Relaxed structures: Cmc21 Bi2SiO5(100) on Cmcm Ta3N5(110)

2 cells of Bi2SiO5(100) on 1 of Ta3N5(110), with [010] along [1-10]; the film is strained by +0.1% and −3.3% in the plane and +1.2% along its normal. The learned potential PET-MAD placed the film on the substrate, for up to three pairs of terminations. DFT then relaxed up to 6 Å on each side of the interface, with the rest of the substrate held and the rest of the film rigid, and the same atoms of each slab alone.

The interface (24 Bi, 70 N, 60 O, 12 Si and 42 Ta atoms), relaxed in r2SCAN+rVV10:
208
Lattice="5.4743 0 0 0 10.272 0 0 0 61.44" pbc="T T F"
N 0.017 5.902 6.779
N 0.022 9.509 6.781
N 0.725 2.568 7.083
Ta 0.86 7.705 7.315
Ta 1.366 0.642 7.5
Ta 1.364 4.5 7.5
N 2.422 6.398 7.622
N 2.427 9.009 7.618
N 3.302 1.212 7.982
N 3.303 3.927 7.977
Ta 4.069 5.758 8.258
Ta 4.071 9.65 8.26
Ta 4.644 2.568 8.535
N 5.16 7.705 8.806
N 0.367 0.751 9.069
N 0.366 4.384 9.068
N 3.914 5.898 10.373
N 3.913 9.512 10.373
N 4.569 2.568 10.629
Ta 4.955 7.702 10.833
Ta 0.092 0.607 11.06
Ta 0.092 4.526 11.06
N 0.919 6.36 11.414
N 0.922 9.046 11.414
N 1.83 1.224 11.681
N 1.83 3.912 11.681
Ta 2.659 5.753 11.995
Ta 2.659 9.655 11.995
Ta 3.265 2.568 12.224
N 3.649 7.704 12.369
N 4.333 0.757 12.628
N 4.333 4.379 12.628
N 2.53 5.893 14.017
N 2.53 9.515 14.017
N 3.214 2.568 14.275
Ta 3.597 7.704 14.42
Ta 4.203 0.617 14.65
Ta 4.203 4.519 14.65
N 5.033 6.36 14.963
N 5.033 9.048 14.963
N 0.459 1.224 15.304
N 0.459 3.912 15.304
Ta 1.289 5.753 15.618
Ta 1.289 9.655 15.618
Ta 1.895 2.568 15.847
N 2.278 7.704 15.992
N 2.962 0.757 16.251
N 2.962 4.379 16.251
N 1.159 5.893 17.64
N 1.159 9.515 17.64
N 1.843 2.568 17.899
Ta 2.226 7.704 18.044
Ta 2.832 0.617 18.273
Ta 2.832 4.519 18.273
N 3.662 6.36 18.587
N 3.662 9.048 18.587
N 4.563 1.224 18.927
N 4.563 3.912 18.927
Ta 5.392 5.753 19.241
Ta 5.392 9.655 19.241
Ta 0.524 2.568 19.471
N 0.907 7.704 19.616
N 1.591 0.757 19.874
N 1.591 4.379 19.874
N 5.263 5.893 21.263
N 5.263 9.515 21.263
N 0.472 2.568 21.522
Ta 0.856 7.704 21.667
Ta 1.462 0.617 21.896
Ta 1.462 4.519 21.896
N 2.291 6.36 22.21
N 2.291 9.048 22.21
N 3.192 1.224 22.551
N 3.192 3.912 22.551
Ta 4.021 5.753 22.865
Ta 4.021 9.655 22.865
Ta 4.627 2.568 23.094
N 5.011 7.704 23.239
N 0.221 0.757 23.498
N 0.221 4.379 23.498
N 3.892 5.893 24.887
N 3.892 9.515 24.887
N 4.576 2.568 25.145
Ta 4.959 7.704 25.291
Ta 0.091 0.617 25.52
Ta 0.091 4.519 25.52
N 0.918 6.36 25.83
N 0.925 9.047 25.822
N 1.815 1.213 26.181
N 1.819 3.916 26.157
Ta 2.656 5.761 26.475
Ta 2.662 9.637 26.489
Ta 3.242 2.547 26.686
N 3.657 7.695 26.896
N 4.304 0.735 27.103
N 4.304 4.416 27.105
N 2.502 5.888 28.51
N 2.503 9.486 28.525
N 3.211 2.581 28.703
Ta 3.539 7.724 28.994
Ta 4.132 4.411 29.1
Ta 4.2 0.572 29.158
N 0.464 3.899 29.511
N 5.042 8.999 29.485
N 0.467 1.181 29.721
N 4.838 6.284 29.913
Ta 1.344 5.579 30.082
Ta 1.343 9.612 30.158
Ta 1.905 2.44 30.291
N 2.19 7.672 30.542
N 2.967 0.821 30.684
N 2.806 4.303 30.758
Bi 4.16 6.195 32.03
O 1.023 2.585 32.128
O 1.085 9.963 32.144
O 0.833 5.612 32.154
O 4.843 8.005 32.697
Bi 0.023 1.062 33.321
Bi 1.344 8.064 33.273
Bi 1.71 4.151 33.489
O 5.26 3.827 34.307
O 1.674 1.623 34.584
O 1.536 6.234 34.792
O 0.313 9.29 34.832
O 3.371 10.045 35.538
O 3.799 7.486 35.582
Si 2.623 1.202 35.822
O 3.858 2.303 35.847
Si 4.629 3.752 35.797
Si 4.557 8.932 35.834
O 3.449 4.884 35.879
Si 2.674 6.332 35.925
O 0.069 3.907 37.107
O 1.947 1.219 37.284
O 2.08 6.516 37.411
O 5.061 8.985 37.37
Bi 5.185 1.089 38.356
Bi 2.175 3.667 38.372
Bi 5.185 6.225 38.356
Bi 2.175 8.803 38.372
O 0.888 2.459 39.661
O 3.624 2.46 39.686
O 0.976 5.025 39.664
O 3.715 5.027 39.683
O 0.888 7.595 39.661
O 3.624 7.596 39.686
O 0.976 10.161 39.664
O 3.715 10.163 39.683
Bi 2.445 1.093 40.988
Bi 4.912 3.666 40.974
Bi 2.445 6.229 40.988
Bi 4.912 8.802 40.974
O 4.621 1.399 42.108
O 2.719 3.975 42.104
O 4.621 6.535 42.108
O 2.719 9.111 42.104
Si 5.406 1.278 43.505
O 1.14 2.403 43.505
Si 1.934 3.841 43.502
O 0.736 4.979 43.505
Si 5.406 6.414 43.505
O 1.14 7.539 43.505
Si 1.934 8.977 43.502
O 0.736 10.115 43.505
O 4.62 1.4 44.902
O 2.724 3.976 44.898
O 4.62 6.536 44.902
O 2.724 9.112 44.898
Bi 2.448 1.089 46.017
Bi 4.912 3.667 46.033
Bi 2.448 6.225 46.017
Bi 4.912 8.803 46.033
O 0.886 2.46 47.347
O 3.625 2.459 47.323
O 0.977 5.027 47.345
O 3.713 5.025 47.325
O 0.886 7.596 47.347
O 3.625 7.595 47.323
O 0.977 10.163 47.345
O 3.713 10.161 47.325
Bi 5.182 1.093 48.649
Bi 2.175 3.666 48.635
Bi 5.182 6.229 48.649
Bi 2.175 8.802 48.635
O 2.185 1.288 49.647
O 5.123 3.867 49.649
O 2.185 6.424 49.647
O 5.123 9.003 49.649
Si 2.669 1.222 51.185
Si 4.64 3.792 51.188
Si 2.669 6.359 51.185
Si 4.64 8.928 51.188
O 3.896 2.332 51.457
O 3.413 4.9 51.465
O 3.896 7.468 51.457
O 3.413 10.036 51.465
O 1.476 1.542 52.219
O 0.355 4.11 52.225
O 1.476 6.678 52.219
O 0.355 9.246 52.225
Bi 5.362 0.89 53.733
Bi 1.952 3.458 53.726
Bi 5.362 6.026 53.733
Bi 1.952 8.594 53.726
O 1.562 0.146 54.641
O 0.281 2.716 54.642
O 1.562 5.282 54.641
O 0.281 7.852 54.642

The strained slab of Cmc21 Bi2SiO5(100) alone (24 Bi, 60 O and 12 Si atoms), relaxed in r2SCAN+rVV10:
96
Lattice="5.4743 0 0 0 10.272 0 0 0 35.84" pbc="T T F"
O 1.278 5.31 6.629
O 1.063 9.877 6.728
O 0.676 2.654 6.83
Bi 4.727 5.209 6.76
O 4.756 7.181 7.223
Bi 1.25 7.924 7.665
Bi 5.462 0.904 7.814
Bi 1.794 3.828 8.128
O 5.229 4.199 8.886
O 1.593 1.559 9.229
O 1.681 6.197 9.239
O 0.275 9.016 9.283
O 3.476 10.079 10.109
O 3.859 2.376 10.245
O 3.782 7.492 10.313
Si 2.679 1.211 10.388
Si 4.609 3.828 10.366
Si 4.601 8.899 10.414
Si 2.633 6.344 10.503
O 3.424 4.906 10.633
O 0.124 3.861 11.618
O 2.081 1.247 11.882
O 1.927 6.554 11.94
O 5.197 9.057 11.908
Bi 5.199 1.087 12.927
Bi 2.188 3.664 12.943
Bi 5.199 6.223 12.927
Bi 2.188 8.8 12.943
O 0.901 2.456 14.233
O 0.989 5.022 14.236
O 0.901 7.592 14.233
O 0.989 10.159 14.236
O 3.637 2.457 14.257
O 3.728 5.024 14.255
O 3.637 7.593 14.257
O 3.728 10.16 14.255
Bi 4.925 3.663 15.546
Bi 4.925 8.799 15.546
Bi 2.458 1.09 15.559
Bi 2.458 6.226 15.559
O 4.635 1.396 16.679
O 2.732 3.972 16.675
O 4.635 6.532 16.679
O 2.732 9.108 16.675
Si 5.419 1.275 18.076
O 1.153 2.4 18.076
Si 1.947 3.838 18.074
O 0.75 4.976 18.077
Si 5.419 6.411 18.076
O 1.153 7.536 18.076
Si 1.947 8.974 18.074
O 0.75 10.112 18.077
O 4.633 1.397 19.474
O 2.737 3.973 19.469
O 4.633 6.533 19.474
O 2.737 9.109 19.469
Bi 2.461 1.087 20.588
Bi 4.925 3.664 20.605
Bi 2.461 6.223 20.588
Bi 4.925 8.8 20.605
O 0.9 2.457 21.918
O 3.638 2.456 21.894
O 0.991 5.024 21.916
O 3.726 5.022 21.897
O 0.9 7.593 21.918
O 3.638 7.592 21.894
O 0.991 10.16 21.916
O 3.726 10.159 21.897
Bi 5.195 1.09 23.221
Bi 2.188 3.663 23.207
Bi 5.195 6.226 23.221
Bi 2.188 8.799 23.207
O 2.198 1.285 24.218
O 5.136 3.864 24.221
O 2.198 6.421 24.218
O 5.136 9 24.221
Si 2.682 1.22 25.757
Si 4.653 3.789 25.759
Si 2.682 6.356 25.757
Si 4.653 8.925 25.759
O 3.909 2.329 26.029
O 3.426 4.897 26.036
O 3.909 7.465 26.029
O 3.426 10.033 26.036
O 1.489 1.539 26.79
O 0.368 4.107 26.797
O 1.489 6.675 26.79
O 0.368 9.243 26.797
Bi 5.376 0.887 28.305
Bi 1.965 3.455 28.297
Bi 5.376 6.023 28.305
Bi 1.965 8.591 28.297
O 1.575 0.143 29.212
O 0.294 2.714 29.213
O 1.575 5.279 29.212
O 0.294 7.85 29.213
